Relaxed surfaces of GeTc6Si (P4/mmm)

Miller indices refer to the conventional cell with roughly a = 2.9 Å, c = 12.9 Å. A slab's termination, or an adsorbate's site, needn't be the most stable one. Unless it was free, the lattice is the bulk crystal's, which may come from another functional.

A (001) slab (2 Ge, 2 Si and 12 Tc atoms), relaxed in PBEsol:
16
Lattice="4.1176 0 0 0 4.1176 0 0 0 27.2858" pbc="T T F"
Ge 0 0 7.425
Tc 2.059 0 8.848
Tc 0 2.059 8.848
Tc 2.059 2.059 10.363
Tc 0 0 10.48
Tc 2.059 0 12.194
Tc 0 2.059 12.194
Si 2.059 2.059 13.633
Si 0 0 13.653
Tc 2.059 0 15.091
Tc 0 2.059 15.091
Tc 2.059 2.059 16.806
Tc 0 0 16.923
Tc 2.059 0 18.438
Tc 0 2.059 18.438
Ge 2.059 2.059 19.86

A (001) slab (1 Ge, 1 Si and 6 Tc atoms), relaxed in PBEsol with the first 4 atoms held:
8
Lattice="2.9116 0 0 0 2.9116 0 0 0 25.7157" pbc="T T F"
Tc 0 0 10.476
Tc 1.456 1.456 12.184
Si 0 0 13.643
Tc 1.456 1.456 15.102
Ge 0 0 7.091
Tc 1.456 1.456 8.838
Tc 0 0 16.928
Tc 1.456 1.456 18.37

A (104) slab (5 Ge, 5 Si and 30 Tc atoms), relaxed in PBEsol:
40
Lattice="2.9116 0 0 0 17.3394 0 0 0 23.2649" pbc="T T F"
Ge 0 11.331 6.933
Tc 1.456 4.683 7.283
Tc 1.456 13.449 7.274
Si 0 2.671 7.418
Tc 1.456 9.194 7.38
Tc 1.456 0.628 7.508
Tc 0 6.968 7.464
Tc 0 15.695 7.52
Tc 0 5.209 9.344
Tc 1.456 11.68 9.315
Ge 0 9.576 9.408
Tc 0 13.905 9.411
Si 0 0.919 9.478
Tc 1.456 2.972 9.512
Tc 1.456 7.412 9.525
Tc 1.456 16.13 9.571
Tc 1.456 0.92 11.548
Tc 1.456 9.715 11.549
Tc 0 11.982 11.481
Ge 0 7.561 11.632
Si 0 16.231 11.632
Tc 1.456 5.407 11.716
Tc 1.456 14.202 11.717
Tc 0 3.14 11.784
Tc 1.456 7.711 13.74
Tc 1.456 16.331 13.694
Tc 1.456 12.15 13.753
Si 0 14.204 13.787
Tc 0 1.217 13.853
Ge 0 5.547 13.857
Tc 0 9.913 13.921
Tc 1.456 3.442 13.95
Tc 0 16.766 15.745
Tc 0 8.154 15.801
Si 0 12.451 15.847
Tc 1.456 14.494 15.757
Tc 1.456 5.928 15.885
Tc 1.456 1.673 15.991
Tc 1.456 10.439 15.982
Ge 0 3.791 16.332

A (103) slab (10 Ge, 10 Si and 60 Tc atoms), relaxed in PBEsol:
80
Lattice="5.8232 0 0 0 15.5342 0 0 0 26.4786" pbc="T T F"
Si 0 4.95 7.427
Tc 1.521 3.059 7.739
Tc 4.303 3.059 7.739
Tc 2.912 0.844 8.088
Tc 0 0.924 8.079
Ge 0 12.059 8.093
Ge 2.912 12.074 8.078
Tc 1.45 14.181 8.131
Tc 4.374 14.181 8.131
Tc 1.464 10.038 8.81
Tc 4.359 10.038 8.81
Tc 1.482 5.631 9.242
Tc 4.341 5.631 9.242
Tc 2.912 7.841 9.18
Tc 0 7.858 9.157
Si 2.912 3.665 9.646
Si 0 3.618 9.669
Tc 1.457 1.6 10.065
Tc 4.366 1.6 10.065
Tc 0 14.906 10.184
Tc 2.912 14.884 10.194
Tc 1.451 12.715 10.442
Tc 4.373 12.715 10.442
Ge 0 10.647 10.779
Ge 2.912 10.654 10.77
Tc 1.446 8.528 11.162
Tc 4.377 8.528 11.162
Tc 0 6.312 11.299
Tc 2.912 6.343 11.407
Tc 1.454 4.094 11.679
Tc 4.37 4.094 11.679
Si 0 2.1 12.102
Si 2.912 2.108 12.098
Tc 1.456 0.032 12.398
Tc 4.367 0.032 12.398
Tc 0 13.344 12.542
Tc 2.912 13.331 12.559
Tc 1.462 11.106 12.893
Tc 4.361 11.106 12.893
Ge 0 8.988 13.248
Ge 2.912 8.983 13.23
Tc 1.45 6.865 13.586
Tc 4.373 6.865 13.586
Tc 0 4.639 13.919
Tc 2.912 4.627 13.937
Tc 1.455 2.405 14.081
Tc 4.368 2.405 14.081
Si 0 0.329 14.381
Si 2.912 0.337 14.377
Tc 1.458 13.877 14.799
Tc 4.365 13.877 14.799
Tc 0 11.628 15.071
Tc 2.912 11.659 15.18
Tc 1.465 9.443 15.316
Tc 4.358 9.443 15.316
Ge 0 7.317 15.709
Ge 2.912 7.323 15.7
Tc 1.461 5.256 16.036
Tc 4.362 5.256 16.036
Tc 0 3.087 16.284
Tc 2.912 3.065 16.294
Tc 1.455 0.836 16.414
Tc 4.368 0.836 16.414
Si 0 14.306 16.832
Si 2.912 14.353 16.81
Tc 1.429 12.34 17.237
Tc 4.394 12.34 17.237
Tc 0 10.13 17.299
Tc 2.912 10.113 17.322
Tc 1.447 7.933 17.668
Tc 4.376 7.933 17.668
Tc 1.462 3.79 18.348
Tc 4.361 3.79 18.348
Tc 2.912 1.513 18.399
Tc 0 1.593 18.391
Ge 0 5.896 18.401
Ge 2.912 5.912 18.385
Tc 1.391 14.912 18.74
Tc 4.432 14.912 18.74
Si 2.912 13.021 19.052
